Relaxed structures: amorphous As27Ge18Sb13Te34.4Se7.6

A learned potential made each cell by melting and quenching, and set its density. DFT then relaxed only the atoms.

A cell of the glass (As22Ge15Sb10Se6Te28), relaxed in r2SCAN-D3:
81
Lattice="13.6245 0 0 0 13.6245 0 0 0 13.6245" pbc="T T T"
As 11.894 1.036 0.251
Ge 6.94 6.843 0.394
Sb 7.943 12.981 0.834
Te 8.686 2.062 1.384
Ge 1.019 8.829 1.432
Te 11.998 8.772 1.365
Te 0.838 3.25 1.492
Te 7.849 8.923 1.696
Sb 12.648 5.568 1.973
Te 5.344 5.62 2.055
Sb 4.245 2.405 2.236
As 2.115 10.918 2.199
Se 10.122 4.796 2.386
Se 1.862 6.823 2.462
As 12.033 0.816 2.767
As 0.854 0.974 2.785
As 6.815 2.447 3.136
Te 4.329 13.296 3.101
Te 4.172 9.669 3.205
Te 11.908 11.896 3.458
Te 8.454 12.285 3.586
Ge 0.677 11.148 4.196
Ge 6.577 0.264 4.268
Te 6.841 6.215 4.407
Ge 2.532 8.062 4.43
Sb 10.162 5.589 4.895
As 0.34 8.894 5.143
Te 13.044 5.098 5.209
Ge 1.005 1.159 5.253
Ge 6.552 3.717 5.361
Te 10.764 8.964 5.56
Te 3.128 2.592 5.876
Sb 7.851 9.2 5.953
Te 9.164 3.037 6.06
As 3.646 12.016 6.103
Te 12.276 1.913 6.232
As 3.56 6.671 6.156
As 1.233 12.47 6.176
Se 6.624 0.439 6.7
As 4.986 8.519 7.038
Te 10.994 13.177 7.029
Ge 4.241 0.544 7.087
Te 8.252 6.63 7.398
As 0.839 9.264 7.541
Ge 1.682 6.935 7.742
As 0.062 5.079 7.805
As 5.139 4.583 8.195
Sb 11.773 9.12 8.197
Te 8.614 10.368 8.402
Sb 3.751 10.568 8.444
As 8.983 3.942 8.544
Sb 5.94 6.993 9.042
As 6.808 3.015 9.131
Te 11.84 6.34 9.065
As 1.16 0.903 9.282
Ge 6.337 10.959 9.627
As 0 12.351 9.626
Ge 11.4 13.455 9.619
Te 3.78 0.65 9.699
As 3.288 4.247 9.786
Se 2.77 6.679 9.889
Te 11.767 2.311 10.459
Te 7.344 13.215 10.709
Ge 9.738 11.953 10.811
As 0.597 2.029 11.372
Ge 2.225 10.429 11.484
Te 7.201 3.783 11.641
Te 9.318 7.876 11.588
Ge 6.012 9.842 11.914
As 0.101 11.772 11.978
Sb 4.47 4.316 12.295
Sb 12.474 8.12 12.251
Se 5.199 7.633 12.537
Te 12.716 5.351 12.746
Se 1.637 8.341 12.804
Ge 8.929 5.631 13.004
As 8.274 9.965 12.988
Te 4.227 11.424 12.995
As 0.545 0.272 13.138
Te 4.28 1.581 13.126
Te 10.608 12.359 13.463

A cell of the glass (As21Ge14Sb11Se6Te27), relaxed in r2SCAN-D3:
79
Lattice="13.5206 0 0 0 13.5206 0 0 0 13.5206" pbc="T T T"
Te 10.508 5.036 0.159
As 7.423 7.461 0.164
Te 0.941 5.04 0.273
Ge 7.028 11.313 0.549
Te 4.583 12.252 0.536
As 3.198 6.348 0.553
Te 12.187 0.923 0.803
Ge 8.881 12.894 0.961
As 5.398 1.135 1.338
As 9.107 8.712 1.597
Sb 8.997 2.997 1.724
Sb 13.133 8.174 1.662
As 5.622 8.388 1.716
Te 6.396 4.19 1.823
Sb 11.504 5.896 2.636
As 7.245 9.998 2.622
Te 3.223 1.403 2.737
Ge 3.101 10.305 2.652
Se 1.127 11.771 2.695
Te 7.504 0.343 3.108
Sb 3.069 4.152 3.259
Te 11.677 10.124 3.33
As 9.177 7.014 3.352
As 5.123 7.059 3.741
Te 1.834 7.928 3.817
Te 0.349 3.533 4.038
Ge 6.753 5.237 4.349
Te 10.207 3.593 4.458
Te 4.299 11.636 4.852
Ge 1.754 12.778 4.851
Ge 10.275 8.501 4.957
Ge 0.023 9.25 5.108
Te 11.651 13.229 5.311
Sb 9.238 1.154 5.496
As 5.739 8.527 5.649
Te 4.346 4.467 5.749
As 12.174 7.425 6.107
Te 5.531 1.815 6.161
As 8.652 9.625 6.44
Sb 1.116 2.684 6.573
Se 0.868 10.917 6.558
As 7.632 7.34 6.748
As 3.704 7.947 6.908
Ge 3.482 10.533 7.152
Sb 11.138 4.8 7.33
Ge 12.809 0.808 7.419
Te 7.011 13.019 7.478
Se 0.136 4.636 7.971
Te 10.586 2.061 8.344
Ge 11.876 8.337 8.395
Te 10.217 10.342 8.364
Se 2.741 13.189 8.551
Ge 5.438 2.631 8.681
Te 5.712 10.442 8.835
As 4.428 8.063 9.239
Sb 6.955 7.221 9.322
Se 0.551 8.918 9.292
Te 7.266 4.361 9.481
Ge 0.287 12.9 9.473
As 3.117 2.97 9.589
Te 10.661 6.436 9.695
As 6.331 0.561 9.761
As 3.045 5.41 10.2
As 4.209 12.923 10.408
As 0.539 1.703 10.66
Sb 11.787 3.01 10.796
As 0.732 5.332 11.187
Se 10.731 12.353 11.227
Ge 0.519 7.805 11.4
Te 4.129 2.094 11.899
Ge 10.736 1.033 12.147
Te 7.204 9.561 12.126
Sb 4.742 5.165 12.233
Te 1.153 11.797 12.391
Te 11.692 8.498 12.453
Te 8.213 1.445 12.793
Te 2.538 8.641 12.911
As 1.005 0.895 12.966
Sb 12.003 11.405 13.288

A cell of the glass (As22Ge14Sb10Se6Te28), relaxed in r2SCAN-D3:
80
Lattice="13.5773 0 0 0 13.5773 0 0 0 13.5773" pbc="T T T"
Ge 5.506 6.252 0.228
Ge 3.002 9.848 0.217
Te 1.075 3.692 0.672
Te 2.96 7.048 0.743
Te 6.092 8.977 0.829
Te 1.237 13.042 0.792
Te 10.841 13.483 0.781
Ge 3.458 0.789 0.92
Te 12.407 10.115 1.083
Te 5.327 12.52 1.103
Ge 11.745 7.503 1.452
As 11.235 2.29 1.73
Sb 8.795 3.482 1.792
Te 5.551 5.191 2.886
As 7.786 1.395 3.143
As 3.324 1.888 3.132
Sb 7.938 7.098 3.228
Sb 9.592 11.31 3.267
Te 1.527 9.967 3.432
Ge 5.63 2.642 3.529
Te 10.402 8.569 3.727
Te 13.198 2.47 3.94
Te 9.782 5.049 3.917
As 3.77 13.338 4.274
Te 0.075 6.575 4.356
Sb 1.171 12.642 4.408
Te 7.008 11.501 4.636
Ge 2.761 6.484 4.884
Ge 11.178 1.136 5.141
As 3.352 9.057 5.054
As 11.282 12.179 5.174
Sb 8.586 2.065 5.603
Se 6.677 7.34 5.578
Sb 13.17 9.029 5.732
Te 1.414 2.783 6.036
Te 5.475 3.046 6.117
Ge 7.054 9.499 6.479
Ge 8.034 13.13 6.549
As 9.442 9.665 6.656
Sb 3.744 0.828 6.781
Ge 13.241 5.24 6.941
As 1.941 9.258 7.026
Te 1.407 11.855 7.154
Se 12.181 0.876 7.338
Se 2.118 5.759 7.366
As 10.09 11.939 7.366
As 9.878 7.448 7.648
Se 9.793 4.104 8.174
Te 6.103 13.177 8.232
Te 12.405 7.701 8.259
Te 5.137 9.909 8.277
As 4.786 7.32 8.67
Ge 11.397 2.484 8.849
As 2.153 3.211 9.31
As 2.443 7.084 9.398
Te 13.318 3.984 9.949
As 7.402 5.977 9.984
As 9.39 7.473 10.075
As 10.401 5.207 10.351
Te 10.226 1.032 10.648
Te 2.421 0.94 10.703
Sb 7.775 2.409 10.714
Te 11.004 10.604 10.682
As 3.167 5.043 10.75
Te 0.208 10.966 10.826
Te 7.857 10.893 10.929
As 5.531 7.133 11.003
Se 3.744 10.378 11.403
As 8.486 4.719 11.815
Ge 5.907 9.414 11.807
Te 13.078 7.047 12.116
As 5.723 13.408 12.232
As 4.205 1.817 12.368
Sb 12.924 0.559 12.475
Ge 1.616 5.624 12.599
Ge 0.603 9.364 12.853
Se 7.457 1.303 13.036
As 12.322 3.122 13.207
Sb 9.622 10.345 13.213
Te 9.474 7.533 13.492

A cell of the glass (As21Ge14Sb11Se6Te27), relaxed in r2SCAN-D3:
79
Lattice="13.5206 0 0 0 13.5206 0 0 0 13.5206" pbc="T T T"
Te 9.948 7.496 0.263
Te 10.417 1.279 0.513
Ge 7.412 8.221 0.524
Ge 2.463 1.363 0.937
Te 6.936 3.686 1.149
As 7.864 1.2 1.306
Sb 11.921 9.895 1.357
Te 2.653 3.938 1.581
Se 13.202 12.195 1.708
Sb 5.742 12.087 1.764
As 10.089 5.326 1.87
Te 3.913 9.92 1.948
Ge 11.066 13.088 2.398
Se 9.892 11.01 2.49
Te 12.543 5.713 2.609
Te 6.661 7.702 2.971
As 2.23 0.28 3.145
Sb 4.965 3.903 3.236
Ge 12.313 8.145 3.506
Se 8.239 0.889 3.647
Ge 8.838 6.415 3.738
Te 0.318 1.94 3.775
Sb 2.608 7.11 3.771
Te 4.558 1.169 3.98
Ge 9.724 2.84 4.024
Ge 12.144 0.099 4.527
As 1.272 10.659 4.529
Te 10.227 8.128 5.087
As 0.641 8.325 5.138
Te 2.406 4.674 5.228
Te 7.971 4.489 5.272
Te 4.521 8.127 5.609
Sb 5.052 11.682 5.607
As 12.841 11.604 5.777
Se 8.943 11.642 6.192
Te 10.943 1.701 6.295
As 2.639 10.934 6.634
Se 7.206 1.551 7.036
Te 1.18 13.124 7.068
Ge 6.965 10.695 7.247
Ge 5.36 0.022 7.547
As 2.683 7.753 7.475
Te 7.367 8.15 7.618
As 2.927 5.298 7.79
Sb 9.153 13.512 7.927
Te 11.85 9.079 8.021
Te 3.386 1.584 8.104
As 0.454 5.139 8.192
Ge 8.332 3.312 8.614
Te 10.61 5.387 8.659
Te 0.297 2.639 8.984
Te 6.172 4.958 9.015
As 0.307 10.197 9.335
Te 6.552 12.116 9.452
Te 3.544 9.088 9.56
Sb 12.709 12.576 9.766
As 11.024 7.612 9.98
Ge 4.982 2.65 10.148
Sb 8.541 8.604 10.099
As 0.488 6.38 10.32
As 11.206 3.81 10.681
Ge 7.551 6.217 10.947
Sb 3.07 6.104 11.029
Te 7.961 2.077 11.054
Sb 1.682 12.951 11.22
Ge 1.02 3.04 11.49
As 5.445 9.191 11.544
As 13.216 9.439 11.628
As 3.356 3.623 11.85
Te 11.229 11.15 11.842
As 12.997 4.937 11.991
Sb 9.091 4.366 12.238
As 5.835 6.957 12.583
As 1.315 10.85 12.834
As 0.475 1.099 12.943
Ge 3.313 9.383 12.931
Te 4.528 0.216 13.3
Se 2.359 7.211 13.346
Te 7.387 10.805 13.308

A cell of the glass (As22Ge15Sb10Se6Te28), relaxed in r2SCAN-D3:
81
Lattice="13.6245 0 0 0 13.6245 0 0 0 13.6245" pbc="T T T"
Se 1.228 9.545 0.074
Sb 8.227 2.303 0.221
As 12.693 2.501 0.204
As 5.986 8.743 0.244
As 12.913 13.012 0.209
As 0.547 7.324 0.449
Se 5.59 13.119 0.686
Te 11.476 4.703 0.872
As 10.858 9.524 0.906
Ge 3.402 0.372 1.171
Te 2.509 4.333 1.223
As 7.598 7.664 1.754
Ge 6.142 5.624 1.931
As 12.196 7.727 1.943
Te 2.054 12.041 2.253
Te 7.735 3.665 2.569
Ge 13.181 12.975 2.729
Sb 3.143 7.811 2.767
Te 4.006 2.147 2.96
As 0.182 1.804 3.289
Te 9.053 12.387 3.255
Te 4.818 10.045 3.414
Te 13.142 9.561 3.602
As 11.421 2.136 3.896
Se 0.411 5.84 3.98
As 6.832 8.503 3.998
Te 4.631 5.84 4.097
Te 9.987 6.702 4.069
Sb 5.403 0.246 4.585
As 1.273 7.94 4.739
Ge 8.145 10.476 4.79
Sb 11.082 13.354 5.029
Ge 12.029 5.625 5.284
Sb 2.906 12.697 5.44
As 1.312 1.25 5.456
Ge 11.996 3.277 6.064
Sb 8.414 6.442 6.341
Te 10.272 10.032 6.283
Te 5.501 2.175 6.593
Se 6.671 11.058 6.619
Ge 2.91 2.822 6.693
Te 0.036 11.276 7.075
Te 9.264 0.543 7.189
Te 9.579 3.94 7.177
Te 2.613 5.38 7.285
Te 12.357 6.965 7.54
Sb 13.123 0.395 7.555
Te 3.286 9.337 7.797
Ge 9.892 8.033 8.074
As 3.586 12.96 8.091
Sb 8.656 11.628 8.227
Te 2.147 1.386 8.858
Te 5.276 5.148 8.866
As 1.95 11.3 8.908
Ge 10.797 5.339 9.22
As 5.173 9.592 9.642
Te 12.608 3.379 9.695
Te 7.551 3.814 10.259
Te 0.224 8.68 10.345
Te 6.788 13.486 10.389
Ge 5.189 7.244 10.489
Te 12.983 13.141 10.541
Sb 1.36 4.99 10.801
As 11.913 10.312 11.031
As 10.527 0.273 11.138
As 8.216 9.312 11.298
Se 4.021 10.555 11.529
Ge 11.263 2.565 11.811
As 13.118 6.645 11.884
Sb 5.896 2.555 12.134
As 7.054 7.256 12.107
Ge 5.925 11.937 12.205
Te 3.404 6.727 12.337
Te 10.415 8.209 12.273
Te 2.506 0.99 12.436
As 9.584 4.259 12.526
Ge 1.222 3.243 12.882
As 7.603 10.556 13.332
Ge 12.744 10.631 13.367
Se 10.506 13.038 13.41
Ge 4.802 4.776 13.556

A cell of the glass (As22Ge15Sb10Se6Te28), relaxed in r2SCAN-D3:
81
Lattice="13.6245 0 0 0 13.6245 0 0 0 13.6245" pbc="T T T"
As 11.835 6.377 0.046
Te 1.798 5.033 0.126
Ge 7.946 5.985 0.278
As 4.291 7.002 0.42
As 13.272 8.394 0.686
Te 6.173 12.954 0.661
Ge 3.967 1.109 0.771
Te 9.129 3.628 1.125
Te 11.163 0.635 1.198
As 5.66 5.222 1.494
Te 1.335 2.874 1.741
Te 9.939 7.207 1.714
Sb 12.069 11.627 1.719
As 7.306 9.74 1.815
Ge 1.241 6.944 1.937
As 3.155 10.224 1.866
Ge 5.436 11.156 2.479
As 3.463 7.886 2.695
Te 0.439 13.188 3.112
Sb 3.617 3.422 3.45
Te 6.862 2.35 3.587
Te 6.956 8.039 3.727
Ge 1.858 10.994 3.833
Te 10.022 11.193 3.797
As 7.909 13.479 3.801
Te 0.056 5.882 4.024
Te 13.256 9.532 4.172
Te 3.266 0.78 4.493
As 6.05 12.059 4.689
Te 11.268 1.527 5.288
Ge 2.226 4.951 5.272
Se 8.763 5.182 5.408
Ge 7.611 10.165 5.367
Ge 11.938 11.355 5.575
As 13.208 13.492 5.687
Ge 7.207 3.474 5.899
Se 2.941 10.769 5.926
Ge 9.061 0.239 5.985
Ge 1.586 8.614 6.064
As 5.258 0.898 6.194
Te 3.904 6.672 6.468
As 4.829 3.375 6.566
Ge 10.019 8.737 6.59
Te 1.249 3.38 7.145
As 6.061 9.411 7.226
Se 8.147 1.921 7.472
Se 11.44 6.94 7.537
Ge 9.668 5.407 7.629
Se 8.973 12.215 7.618
As 11.244 10.647 7.788
As 4.08 13.525 8.134
Te 0.047 9.322 8.288
Ge 5.367 11.373 8.627
Sb 10.688 3.167 8.686
Te 8.144 8.789 8.73
As 7.734 6.239 8.908
Te 12.875 0.3 9.036
As 4.923 3.777 8.976
Sb 2.712 6.66 9.192
Sb 1.234 11.75 9.19
As 2.489 4.004 9.355
Se 3.676 10.132 9.845
Te 5.345 1.372 9.935
Te 12.641 4.683 10.244
Te 6.848 11.917 10.745
As 9.084 3.663 10.901
Te 4.857 6.612 10.892
As 8.807 6.118 11.149
Sb 11.342 7.145 11.115
Sb 11.098 13.623 11.206
Te 11.294 10.775 11.646
Ge 0.262 10.954 11.579
Te 2.835 0.25 11.957
Te 1.221 8.563 12.215
Sb 4.568 11.263 12.207
Sb 11.196 3.438 12.476
As 12.982 0.833 12.88
Sb 7.788 2.016 12.992
Te 5.24 3.397 13.131
Te 6.25 8.693 13.235
As 0.91 12.534 13.362
